Relaxed structures: I4/mmm SrO2(001) on P42/mnm SnO2(100)

6 cells of SrO2(001) on 5 of SnO2(100), with [120] along [012]; the film is strained by +1.5% and +0.3% in the plane and −0.2% along its normal. The learned potential PET-MAD placed the film on the substrate, for up to three pairs of terminations. DFT then relaxed up to 6 Å on each side of the interface, with the rest of the substrate held and the rest of the film rigid, and the same atoms of each slab alone.

The interface (152 O, 40 Sn and 36 Sr atoms), relaxed in r2SCAN+rVV10:
228
Lattice="-6.4097 4.7519 0 -3.2048 -9.5039 0 0 0 53.76" pbc="T T F"
O -3.206 -7.779 7.339
O -6.411 -3.027 7.339
O -3.206 -3.027 7.339
O -6.41 1.725 7.339
O -3.206 1.725 7.339
Sn -4.808 -7.183 8.374
Sn -8.013 -2.431 8.374
Sn -4.808 -2.431 8.374
Sn -1.603 -2.431 8.374
Sn -4.808 2.321 8.374
O -6.41 -6.079 9.233
O -3.205 -6.079 9.233
O -6.41 -1.327 9.233
O -3.205 -1.327 9.233
O -6.41 3.425 9.233
O -8.013 -3.779 9.891
O -4.809 -3.779 9.891
O -1.604 -3.779 9.891
O -4.809 0.973 9.891
O -1.604 0.973 9.891
Sn -3.206 -9.499 10.775
Sn -6.411 -4.747 10.775
Sn -3.206 -4.747 10.775
Sn -6.411 0.005 10.775
Sn -3.206 0.005 10.775
O -8.013 -5.681 11.683
O -4.809 -5.681 11.683
O -8.013 -0.93 11.683
O -4.809 -0.93 11.683
O -1.604 -0.93 11.683
O -3.205 -8.053 12.235
O -6.41 -3.301 12.235
O -3.205 -3.301 12.235
O -6.41 1.451 12.235
O -3.205 1.451 12.235
Sn -4.807 -7.128 13.147
Sn -8.012 -2.376 13.147
Sn -4.807 -2.376 13.147
Sn -1.602 -2.376 13.147
Sn -4.807 2.376 13.147
O -6.41 -6.204 14.071
O -3.205 -6.204 14.071
O -6.41 -1.452 14.071
O -3.205 -1.452 14.071
O -6.41 3.3 14.071
O -8.012 -3.828 14.6
O -4.807 -3.828 14.6
O -1.602 -3.828 14.6
O -4.807 0.923 14.6
O -1.602 0.924 14.6
Sn -6.41 -4.752 15.523
Sn -3.205 -4.752 15.523
Sn -6.41 0 15.523
Sn -3.205 0 15.523
Sn 0 0 15.523
O -8.012 -5.676 16.447
O -4.807 -5.676 16.447
O -8.012 -0.924 16.447
O -4.807 -0.923 16.447
O -1.602 -0.923 16.447
O -3.205 -8.052 16.976
O -6.41 -3.299 16.976
O -3.205 -3.3 16.976
O -6.41 1.452 16.976
O -3.205 1.452 16.976
Sn -4.807 -7.128 17.899
Sn -8.012 -2.376 17.899
Sn -4.807 -2.376 17.899
Sn -1.602 -2.376 17.899
Sn -4.807 2.376 17.899
O -6.41 -6.204 18.823
O -3.205 -6.204 18.823
O -6.41 -1.452 18.823
O -3.205 -1.452 18.823
O -6.41 3.3 18.823
O -8.012 -3.828 19.352
O -4.807 -3.828 19.352
O -1.602 -3.828 19.352
O -4.807 0.923 19.352
O -1.602 0.924 19.352
Sn -6.41 -4.752 20.275
Sn -3.205 -4.752 20.275
Sn -6.41 0 20.275
Sn -3.205 0 20.275
Sn 0 0 20.275
O -8.011 -5.674 21.212
O -4.813 -5.681 21.209
O -8.013 -0.935 21.184
O -4.804 -0.924 21.187
O -1.6 -0.925 21.192
O -6.405 -3.314 21.732
O -3.228 -8.077 21.755
O -3.197 -3.317 21.754
O -6.397 1.444 21.761
O -3.21 1.434 21.778
Sn -8.021 -2.399 22.628
Sn -4.808 -2.37 22.629
Sn -1.589 -2.355 22.643
Sn -4.817 -7.13 22.68
Sn -4.804 2.391 22.683
O -3.201 -6.163 23.527
O -6.427 -1.407 23.497
O -3.202 -1.403 23.522
O -6.411 -6.161 23.612
O -6.402 3.353 23.596
O -8.01 -3.733 24.174
O -4.815 -3.675 24.201
O -1.588 -3.691 24.182
O -1.614 1.045 24.269
O -4.809 1.062 24.254
Sn -3.19 -4.762 24.977
Sn -6.425 -0.088 25.01
Sn -6.389 -4.772 25.094
Sn -3.225 -0.112 25.069
Sn -6.417 4.717 25.104
O -4.857 -0.829 25.992
O -4.728 -5.433 26.059
O -1.621 -0.787 26.093
O -8.043 -0.68 26.059
O -7.994 -5.2 26.246
O -4.161 -8.413 28.117
O -2.456 -3.548 28.194
O -7.197 -2.174 28.242
O -5.632 2.61 28.271
O -5.591 -5.234 28.439
O -4.143 -0.447 28.392
Sr -3.185 -6.027 28.523
Sr -1.666 -1.239 28.803
Sr -8.116 -4.48 28.933
Sr -4.861 -2.861 29.118
Sr -6.502 0.285 29.078
Sr -3.264 1.931 29.147
O -3.972 -8.213 29.593
O -2.558 -3.835 29.663
O -7.262 -2.079 29.725
O -5.808 2.629 29.753
O -5.951 -5.162 29.868
O -3.866 -0.474 29.851
O -3.294 -6.03 31.566
O -8.146 -4.449 31.574
O -4.865 -2.846 31.582
O -1.65 -1.294 31.567
O -6.471 0.279 31.574
O -3.276 1.882 31.585
Sr -4.082 -8.403 32.27
Sr -5.671 -5.236 32.321
Sr -2.475 -3.663 32.271
Sr -7.318 -2.086 32.27
Sr -4.072 -0.496 32.334
Sr -5.693 2.686 32.302
O -3.285 -6.032 33.057
O -8.092 -4.448 33.057
O -4.888 -2.864 33.057
O -1.683 -1.28 33.057
O -6.49 0.304 33.057
O -3.285 1.888 33.057
O -4.086 -8.408 34.873
O -5.689 -5.24 34.873
O -2.484 -3.656 34.873
O -7.291 -2.072 34.873
O -4.086 -0.488 34.873
O -5.689 2.68 34.873
Sr -3.285 -6.032 35.622
Sr -8.092 -4.448 35.622
Sr -4.887 -2.864 35.622
Sr -1.682 -1.28 35.622
Sr -6.49 0.304 35.622
Sr -3.285 1.888 35.622
O -4.086 -8.408 36.371
O -5.689 -5.24 36.371
O -2.484 -3.656 36.371
O -7.291 -2.072 36.371
O -4.086 -0.488 36.371
O -5.689 2.68 36.371
O -3.285 -6.032 38.186
O -8.092 -4.448 38.186
O -4.888 -2.864 38.186
O -1.683 -1.28 38.186
O -6.49 0.304 38.186
O -3.285 1.888 38.186
Sr -4.086 -8.408 38.935
Sr -5.688 -5.24 38.935
Sr -2.484 -3.656 38.935
Sr -7.291 -2.072 38.935
Sr -4.086 -0.488 38.935
Sr -5.688 2.68 38.935
O -3.285 -6.032 39.685
O -8.092 -4.448 39.685
O -4.888 -2.864 39.685
O -1.683 -1.28 39.685
O -6.49 0.304 39.685
O -3.285 1.888 39.685
O -4.086 -8.408 41.5
O -5.689 -5.24 41.5
O -2.484 -3.656 41.5
O -7.291 -2.072 41.5
O -4.086 -0.488 41.5
O -5.689 2.68 41.5
Sr -3.295 -6.031 42.24
Sr -8.102 -4.447 42.24
Sr -4.898 -2.863 42.24
Sr -1.693 -1.279 42.24
Sr -6.5 0.305 42.24
Sr -3.295 1.889 42.24
O -4.101 -8.404 42.99
O -5.704 -5.236 42.99
O -2.499 -3.652 42.99
O -7.306 -2.068 42.99
O -4.101 -0.484 42.99
O -5.704 2.684 42.99
O -3.291 -6.037 44.816
O -8.098 -4.453 44.816
O -4.893 -2.869 44.816
O -1.688 -1.285 44.816
O -6.496 0.299 44.816
O -3.291 1.883 44.816
Sr -4.094 -8.415 45.526
Sr -5.697 -5.247 45.526
Sr -2.492 -3.663 45.526
Sr -7.299 -2.079 45.526
Sr -4.094 -0.495 45.526
Sr -5.697 2.673 45.526
O -3.296 -6.041 46.323
O -8.103 -4.457 46.323
O -4.898 -2.873 46.323
O -1.693 -1.289 46.323
O -6.5 0.295 46.323
O -3.296 1.879 46.323

The strained slab of I4/mmm SrO2(001) alone (72 O and 36 Sr atoms), relaxed in r2SCAN+rVV10:
108
Lattice="-6.4097 4.7519 0 -3.2048 -9.5039 0 0 0 32" pbc="T T F"
O -4.089 -8.422 6.973
O -5.688 -5.253 6.973
O -2.484 -3.67 6.973
O -7.293 -2.087 6.973
O -4.088 -0.503 6.973
O -5.689 2.666 6.973
Sr -3.285 -6.046 7.772
Sr -8.092 -4.462 7.773
Sr -4.887 -2.878 7.773
Sr -1.682 -1.294 7.773
Sr -6.49 0.29 7.773
Sr -3.285 1.874 7.772
O -4.085 -8.421 8.474
O -5.69 -5.254 8.474
O -2.485 -3.67 8.474
O -7.291 -2.085 8.475
O -4.086 -0.5 8.474
O -5.69 2.667 8.474
O -3.295 -6.037 10.295
O -8.101 -4.453 10.295
O -4.897 -2.869 10.295
O -1.692 -1.285 10.295
O -6.499 0.299 10.295
O -3.295 1.883 10.295
Sr -4.086 -8.418 11.032
Sr -5.689 -5.25 11.032
Sr -2.484 -3.666 11.032
Sr -7.291 -2.082 11.031
Sr -4.086 -0.498 11.031
Sr -5.688 2.67 11.031
O -3.277 -6.046 11.779
O -8.084 -4.462 11.779
O -4.879 -2.878 11.779
O -1.674 -1.294 11.779
O -6.482 0.29 11.779
O -3.277 1.874 11.779
O -4.078 -8.422 13.595
O -5.68 -5.254 13.595
O -2.475 -3.67 13.595
O -7.283 -2.086 13.595
O -4.078 -0.502 13.595
O -5.68 2.666 13.595
Sr -3.276 -6.045 14.344
Sr -8.084 -4.461 14.344
Sr -4.879 -2.877 14.344
Sr -1.674 -1.293 14.344
Sr -6.481 0.291 14.344
Sr -3.276 1.875 14.344
O -4.078 -8.422 15.093
O -5.68 -5.254 15.093
O -2.475 -3.67 15.093
O -7.283 -2.086 15.093
O -4.078 -0.502 15.093
O -5.68 2.666 15.093
O -3.277 -6.046 16.908
O -8.084 -4.462 16.908
O -4.879 -2.878 16.908
O -1.674 -1.294 16.908
O -6.481 0.29 16.908
O -3.277 1.874 16.908
Sr -4.077 -8.421 17.657
Sr -5.68 -5.253 17.657
Sr -2.475 -3.669 17.657
Sr -7.282 -2.085 17.657
Sr -4.077 -0.501 17.657
Sr -5.68 2.667 17.657
O -3.277 -6.046 18.407
O -8.084 -4.462 18.407
O -4.879 -2.878 18.407
O -1.674 -1.294 18.407
O -6.482 0.29 18.407
O -3.277 1.874 18.407
O -4.078 -8.422 20.222
O -5.68 -5.254 20.222
O -2.475 -3.67 20.222
O -7.283 -2.086 20.222
O -4.078 -0.502 20.222
O -5.68 2.666 20.222
Sr -3.287 -6.045 20.962
Sr -8.094 -4.461 20.962
Sr -4.889 -2.877 20.962
Sr -1.684 -1.292 20.962
Sr -6.491 0.291 20.962
Sr -3.287 1.876 20.962
O -4.093 -8.417 21.712
O -5.695 -5.25 21.712
O -2.491 -3.666 21.712
O -7.298 -2.082 21.712
O -4.093 -0.497 21.712
O -5.695 2.671 21.712
O -3.282 -6.05 23.538
O -8.089 -4.466 23.538
O -4.885 -2.882 23.538
O -1.68 -1.298 23.538
O -6.487 0.286 23.538
O -3.282 1.87 23.538
Sr -4.086 -8.428 24.248
Sr -5.688 -5.261 24.248
Sr -2.483 -3.677 24.248
Sr -7.291 -2.093 24.248
Sr -4.086 -0.509 24.248
Sr -5.688 2.659 24.248
O -3.287 -6.055 25.045
O -8.094 -4.471 25.045
O -4.889 -2.887 25.045
O -1.685 -1.303 25.045
O -6.492 0.281 25.045
O -3.287 1.865 25.045
